Relaxed structures: amorphous Sn45Si29Ga26 oxide

A learned potential made each cell by melting and quenching, and DFT then relaxed it at 0 K.

A cell of the glass, with its volume free (Ga10O67Si10Sn16), relaxed in r2SCAN+rVV10:
103
Lattice="11.2167 0 0 0 11.2167 0 0 0 11.2167" pbc="T T T"
O 6.794 7.881 0.147
Sn 9.141 5.147 0.203
Sn 10.663 2.205 0.309
O 3.84 8.328 0.446
O 10.954 6.371 0.62
O 5.248 10.633 0.674
O 9.899 0.689 1.16
O 10.18 3.85 1.207
Ga 6.238 2.689 1.265
O 4.455 1.688 1.524
O 8.078 6.123 1.513
Si 6.697 6.918 1.527
O 7.187 1.052 1.598
O 5.207 6.268 1.587
O 1.527 7.724 1.941
Si 0.638 6.358 2.024
Sn 3.402 7.04 1.962
O 1.852 5.209 2.058
Si 8.655 0.444 2.152
O 8.56 10.043 2.263
O 6.377 4.032 2.4
Sn 5.351 0.158 2.554
O 6.756 7.84 2.886
O 4.224 8.579 3.056
O 11.187 6.14 3.522
O 8.873 1.182 3.585
O 3.73 0.045 3.789
O 5.685 1.73 3.91
O 3.397 6.241 3.897
Sn 8.092 9.114 3.946
O 6.527 10.533 3.977
O 3.668 3.346 4.097
Sn 2.125 4.642 4.087
O 0.532 3.423 4.204
Sn 5.71 3.834 4.204
Ga 3.152 9.542 4.213
O 9.733 8.109 4.288
Sn 5.289 7.35 4.41
O 1.456 9.813 4.627
Sn 7.369 1.051 4.85
Ga 3.672 1.596 4.883
Si 10.578 6.905 4.89
O 5.876 5.606 5.034
O 7.368 3.203 5.162
O 6.998 8.071 5.31
O 4.118 8.586 5.566
O 8.606 10.438 5.558
O 1.964 1.365 5.757
O 0.699 7.289 5.758
Sn 0.418 2.642 6.003
O 9.791 5.942 5.951
O 1.9 4.349 6.235
O 10.749 0.766 6.299
O 4.726 1.975 6.34
Sn 1.317 10.643 6.376
O 7.452 1.3 6.777
Si 9.696 10.74 6.754
O 10.863 9.637 6.944
O 9.635 3.095 7.035
Ga 7.713 3.274 6.965
Ga 6.963 8.475 7.053
O 4.383 4.716 7.156
O 3.262 10.887 7.158
Si 1.201 7.491 7.284
O 6.008 10.032 7.267
O 7.587 5.157 7.424
O 2.56 6.601 7.426
Si 2.837 5.001 7.462
O 1.973 8.914 7.505
Sn 4.095 9.041 7.501
O 5.516 7.469 7.727
Ga 4.088 1.205 7.803
Ga 5.788 5.635 7.854
Sn 9.349 6.108 7.899
O 8.432 7.994 8.017
O 0.58 2.654 8.111
O 8.939 10.855 8.199
Sn 7.049 0.2 8.399
O 0.015 7.06 8.394
Si 10.245 3.04 8.558
O 7.116 2.732 8.688
O 2.361 4.605 8.948
O 5.262 0.567 9.146
O 10.085 4.559 9.118
O 3.157 1.791 9.289
Ga 1.839 3.009 9.515
O 4.137 9.181 9.494
O 5.93 5.064 9.588
O 9.826 2.025 9.723
Si 6.556 3.633 9.925
O 7.004 9.894 9.852
O 8.954 6.543 9.973
Sn 8.388 8.507 10.047
O 1.689 8.239 10.207
Ga 0.027 7.619 10.343
O 10.129 9.013 10.639
Si 2.871 9.183 10.628
O 5.502 2.685 10.756
Sn 4.143 0.95 10.882
Ga 5.521 9.142 10.87
O 2.664 10.748 10.959
O 7.712 3.751 11.086
O 1.319 2.476 11.152

A cell of the glass, with its volume free (Ga8O64Si10Sn16), relaxed in r2SCAN+rVV10:
98
Lattice="10.8222 0 0 0 10.8222 0 0 0 10.8222" pbc="T T T"
Si 3.969 6.406 0.103
O 2.702 7.482 0.12
O 0.929 5.2 0.72
Sn 0.006 1.625 0.936
Ga 1.593 8.863 0.984
O 8.486 9.538 1.009
O 10.64 8.115 1.091
Sn 7.038 0.042 1.194
O 8.726 1.571 1.418
O 3.764 3.173 1.461
O 8.175 4.224 1.509
O 7.913 7.014 1.62
O 6.278 2.294 1.684
O 4.616 6.295 1.668
O 5.605 9.38 1.693
O 0.494 10.676 1.68
Si 7.828 2.741 2.105
O 0.377 3.043 2.237
Si 0.805 4.601 2.221
Sn 9.894 9.508 2.445
Si 4.798 2.469 2.466
Sn 6.141 7.581 2.534
O 2.401 8.975 2.626
Ga 8.46 5.659 2.863
O 4.211 1.057 3
O 10.448 5.485 2.972
O 2.112 5.009 3.062
Ga 3.903 5.117 3.084
O 6.884 0.305 3.172
O 5.015 3.659 3.584
Sn 5.072 10.223 3.605
O 7.96 2.95 3.658
O 6.653 6.024 3.763
O 0.078 8.303 3.753
O 7.382 8.66 3.907
O 9.531 10.726 3.875
O 4.711 8.276 3.953
Si 1.624 8.886 4.03
O 8.932 6.359 4.581
Sn 0.058 6.536 4.793
O 4.205 5.704 4.869
O 2.04 7.529 4.904
O 1.54 10.231 4.872
Sn 7.941 10.555 4.98
O 9.965 3.515 5.069
Si 8.445 2.911 5.214
O 5.913 10.638 5.422
Sn 7.423 7.337 5.461
Sn 5.502 4.356 5.718
O 8.403 1.447 5.84
Sn 3.926 7.477 5.81
O 1.642 2.693 5.893
O 7.404 3.942 5.895
O 0.936 5.208 6.011
Si 0.353 3.666 6.125
O 4.303 2.905 6.155
O 3.668 9.424 6.249
O 8.279 9.077 6.35
O 10.566 7.448 6.632
O 5.77 7.663 6.618
Ga 1.929 10.31 6.644
Si 2.951 2.477 6.844
O 3.213 0.873 7.044
O 8.036 6.491 7.225
Sn 5.009 10.7 7.209
O 10.485 3.367 7.538
O 5.338 5.137 7.498
Ga 1.19 6.785 7.564
O 3.053 6.937 7.598
O 0.675 0.466 7.736
Ga 9.031 8.05 7.742
O 6.333 1.21 7.783
O 1.549 8.906 7.932
O 2.475 3.039 8.326
Sn 6.345 6.507 8.5
Sn 0.483 2.18 8.834
O 4.621 9.816 8.892
O 0.809 5.745 8.988
Sn 3.206 8.512 9.125
O 7.604 7.997 9.246
O 10.039 8.63 9.219
Ga 0.419 10.051 9.17
Si 6.456 1.743 9.317
O 7.65 2.798 9.581
O 4.982 2.256 9.746
O 4.813 7.262 9.786
O 10.33 0.77 9.981
O 6.758 0.379 10.177
O 10.363 3.515 10.172
Si 0.034 5.091 10.2
O 6.602 5.467 10.16
Sn 3.372 3.109 10.291
O 3.49 5.032 10.316
O 1.943 9.8 10.268
Ga 7.99 4.383 10.38
O 9.372 5.808 10.354
O 1.701 2.054 10.562
Sn 8.903 7.798 10.762

A cell of the glass, with its volume free (Ga10O65Si10Sn15), relaxed in r2SCAN+rVV10:
100
Lattice="10.9696 0 0 0 10.9696 0 0 0 10.9696" pbc="T T T"
O 9.383 1.538 0.13
O 0.382 10.63 0.052
O 7.435 3.968 0.349
O 8.909 9.767 0.44
O 0.672 3.298 0.507
Sn 9.363 3.43 0.671
O 8.073 6.835 0.696
Sn 1.847 9.416 0.736
O 1.852 5.647 0.923
Sn 9.718 7.972 0.93
Sn 6.83 10.163 0.957
O 5.577 6.372 1.263
Si 0.997 4.488 1.611
O 3.417 8.356 1.588
Ga 6.057 4.433 1.659
Sn 3.544 6.378 1.672
O 6.087 2.502 1.818
O 0.472 8.364 1.754
O 4.167 4.435 1.945
O 10.382 5.021 1.906
O 5.21 0.111 2.105
O 6.135 8.744 2.263
O 7.996 0.046 2.451
Ga 7.093 7.117 2.481
O 9.219 2.829 2.634
O 8.713 8.084 2.702
Ga 4.365 9.481 2.786
Si 5.331 1.54 2.945
O 7.257 5.219 2.914
O 1.416 3.9 3.056
O 2.722 10.287 3.238
O 3.858 2.009 3.439
Ga 8.123 1.61 3.598
O 3.075 6.124 3.625
Sn 3.375 3.929 3.75
Sn 9.924 4.326 3.815
Sn 8.597 9.678 3.889
O 6.399 1.6 4.159
O 4.393 8.447 4.425
O 9.396 0.49 4.493
O 6.616 7.108 4.606
O 5.096 4.407 4.733
O 9.271 6.007 4.657
O 6.854 9.658 4.771
Sn 6.983 5.127 4.93
O 9.934 8.685 4.91
O 8.287 3.548 4.984
Ga 2.71 10.891 4.958
O 0.766 6.738 5.092
Sn 2.656 7.362 5.199
Si 5.874 8.456 5.2
O 10.82 3.473 5.363
Si 10.21 7.189 5.429
O 1.266 1.049 5.611
O 2.821 3.749 5.707
O 2.115 9.257 5.897
O 4.235 0.12 5.954
Ga 10.41 0.479 6.028
Ga 1.393 2.802 6.236
Ga 4.338 4.778 6.492
Ga 9.424 3.251 6.612
O 3.523 6.397 6.623
O 6.235 5.378 6.748
O 5.486 8.801 6.74
O 9.153 1.508 7.01
O 9.765 7.108 6.97
O 10.74 10.007 6.986
Si 5.182 10.406 7.08
O 6.612 0.198 7.2
Si 1.237 9.503 7.3
O 8.682 4.549 7.587
O 0.411 3.002 7.8
O 4.79 3.582 7.905
O 1.206 8.029 7.914
O 1.929 10.499 8.342
Sn 7.846 0.841 8.516
Sn 6.726 4.581 8.488
Sn 9.596 6.065 8.598
O 4.517 10.447 8.559
O 0.751 5.8 8.806
O 3.101 1.686 8.913
O 7.257 2.698 9.028
O 7.718 6.419 8.975
O 9.396 10.832 9.145
Si 3.173 0.075 9.22
Si 3.899 3.078 9.208
Si 1.016 7.346 9.344
Sn 0.867 3.89 9.497
O 2.763 4.195 9.451
O 5.444 5.529 9.7
O 9.905 4.437 9.975
O 10.408 7.524 9.955
Sn 6.462 7.058 10.409
O 2.086 7.885 10.368
O 6.247 8.965 10.417
O 6.856 0.597 10.471
O 4.798 2.904 10.501
Si 9.83 0.019 10.7
Ga 6.46 2.342 10.835
O 3.1 10.657 10.786

A cell of the glass, with its volume free (Ga8O64Si10Sn16), relaxed in r2SCAN+rVV10:
98
Lattice="10.817 0 0 0 10.817 0 0 0 10.817" pbc="T T T"
O 0.57 10.38 0.031
O 9.531 8.182 0.144
O 5.59 0.605 0.239
Ga 3.282 7.207 0.251
Sn 9.591 0.73 0.361
O 3.981 8.946 0.461
O 4.358 3.56 0.771
Sn 5.779 5.121 0.776
O 7.569 6.535 1.304
O 1.554 7.868 1.299
Si 8.974 5.592 1.357
O 1.671 3.37 1.549
Sn 7.964 8.56 1.495
O 3.953 6.063 1.583
O 8.347 10.571 1.597
O 10.194 1.913 1.752
O 6.981 2.266 1.887
O 6.117 9.29 1.94
O 8.527 4.249 2.108
Sn 6.415 0.458 2.16
O 10.098 6.307 2.246
Sn 3.161 4.383 2.347
Ga 4.204 9.353 2.294
Si 0.568 2.666 2.488
O 4.313 0.428 2.57
O 10.725 9.563 2.568
O 6.025 4.559 2.666
Si 1.167 8.543 2.74
Si 7.292 3.526 2.857
O 2.517 9.299 3.3
O 1.355 1.486 3.435
O 10.757 3.632 3.609
O 2.167 5.502 3.627
O 8.167 8.594 3.637
Ga 3.182 1.205 3.782
O 3.688 3.064 3.871
Sn 0.217 5.594 3.867
O 4.765 8.496 3.859
O 0.626 7.686 4.034
O 6.619 0.084 4.174
O 7.6 3.046 4.355
Sn 9.895 9.315 4.392
O 9.318 0.534 4.587
Ga 6.463 8.907 4.625
Ga 0.179 1.296 4.952
Ga 7.708 1.371 5.007
O 5.055 4.987 5.115
O 9.735 5.854 5.33
Sn 3.487 9.067 5.303
O 0.692 10.326 5.327
O 3.392 0.34 5.418
Si 4.261 3.612 5.355
O 6.532 7.234 5.437
O 5.196 2.402 5.821
Si 5.329 6.343 5.96
O 0.542 2.581 6.106
O 3.84 7.118 6.101
O 5.328 9.578 6.152
O 9.992 8.39 6.252
O 3.06 3.851 6.398
Si 10.173 6.746 6.593
Sn 5.138 0.655 6.691
O 7.159 1.087 6.77
O 0.895 6.383 6.899
O 2.264 8.9 6.926
Sn 0.508 9.901 7.289
O 9.981 0.626 7.475
O 5.635 5.861 7.504
Sn 2.503 7.077 7.742
O 7.827 9.414 7.802
Sn 10.774 2.518 7.958
Si 2.961 3.932 8.026
O 9.281 6.475 7.953
Ga 8.24 0.353 8.071
O 9.047 3.453 8.052
O 1.695 0.267 8.424
O 3.221 5.453 8.508
O 4.172 2.994 8.594
O 1.53 3.505 8.591
O 4.971 8.227 8.598
O 4.875 0.395 8.664
Si 5.673 6.777 8.831
O 10.644 8.759 8.787
Sn 8.339 4.873 9.15
Sn 8.642 8.189 9.069
O 7.256 6.664 9.244
O 2.078 7.594 9.683
O 8.234 0.888 9.798
Si 1.407 0.705 9.949
O 0.132 1.773 9.904
Sn 5.39 9.705 9.943
O 6.787 4.137 10.176
O 4.933 6.36 10.225
Sn 4.421 2.023 10.263
O 7.161 8.945 10.402
Ga 0.568 8.473 10.559
O 2.731 1.128 10.724
O 9.506 5.301 10.67

A cell of the glass, with its volume free (Ga8O64Si10Sn16), relaxed in r2SCAN+rVV10:
98
Lattice="10.9303 0 0 0 10.9303 0 0 0 10.9303" pbc="T T T"
O 10.667 0.252 0.024
O 2.772 4.666 0.123
O 6.585 5.122 0.201
O 2.192 1.289 0.447
O 3.715 9.922 0.4
O 9.544 5.271 0.46
O 5.702 7.582 0.491
O 0.811 8.781 0.458
Sn 1.504 3.085 0.567
O 6.588 10.226 0.956
O 2.942 7.343 1.058
O 10.695 2.652 1.31
Si 6.127 6.212 1.285
Si 10.295 1.057 1.402
O 8.956 8.717 1.418
Sn 9.388 6.807 1.578
O 8.72 0.825 1.701
Si 1.556 8.034 1.656
Ga 3.254 5.338 1.784
Ga 4.942 10.432 1.757
O 0.559 6.709 1.949
O 2.79 3.365 2.232
O 4.962 5.676 2.227
O 7.422 6.453 2.26
O 3.944 0.83 2.396
Sn 8.018 10.08 2.546
O 0.296 0.458 2.592
O 5.387 2.995 2.843
Si 3.906 2.343 2.885
O 1.602 8.85 3.012
O 5.885 9.766 3.277
O 2.634 5.996 3.428
O 9.592 6.219 3.572
Sn 0.651 6.014 3.909
O 8.837 0.01 4.229
O 8.147 8.426 4.218
Ga 0.03 0.576 4.337
Sn 7.668 6.405 4.346
O 5.766 7.252 4.328
O 3.762 8.558 4.439
O 3.634 2.354 4.534
O 0.668 4.193 4.519
Si 5.372 8.84 4.543
Ga 4.028 6.461 4.595
Sn 5.846 3.28 4.743
O 7.636 4.248 4.687
O 2.08 0.308 4.909
Sn 1.879 9.183 4.984
O 6.637 1.465 5.118
O 4.681 4.825 5.157
O 10.9 9.845 5.212
O 10.315 1.932 5.439
O 1.074 7.261 5.367
Ga 8.506 1.382 5.613
Si 2.914 1.456 5.707
Sn 9.045 9.332 5.738
O 5.824 9.454 5.932
O 7.532 6.294 6.311
Sn 0.493 3.587 6.35
Ga 6.136 0.2 6.468
O 3.763 6.651 6.488
O 4.19 1.049 6.648
O 1.928 2.305 6.657
O 8.142 10.787 6.725
Sn 7.959 4.439 6.816
O 5.919 3.608 6.894
O 2.156 9.047 6.969
O 8.291 2.473 7.144
Ga 4.674 5.133 7.128
O 9.47 8.021 7.111
O 9.952 4.476 7.297
Sn 1.967 7.138 7.273
O 1.543 5.189 7.42
O 6.229 0.901 8.155
O 3.618 3.877 8.216
Sn 4.776 2.262 8.296
Si 9.615 7.914 8.722
O 7.91 4.984 8.814
O 5.407 5.673 8.8
Sn 7.915 1.689 9.009
O 10.485 6.577 9.056
O 10.507 9.211 9.138
Ga 2.348 4.901 9.18
O 2.737 6.858 9.19
O 5.255 9.003 9.18
O 6.247 3.106 9.528
Sn 9.871 4.673 9.518
O 4.046 1.069 9.645
Si 6.474 4.755 9.581
O 8.218 7.888 9.582
O 1.875 10.324 9.608
O 0.838 3.863 9.696
O 8.195 10.822 9.693
O 9.283 2.777 9.821
Sn 6.989 9.346 10.092
Sn 4.012 7.991 10.331
Si 0.436 9.911 10.284
Si 2.967 0.25 10.452
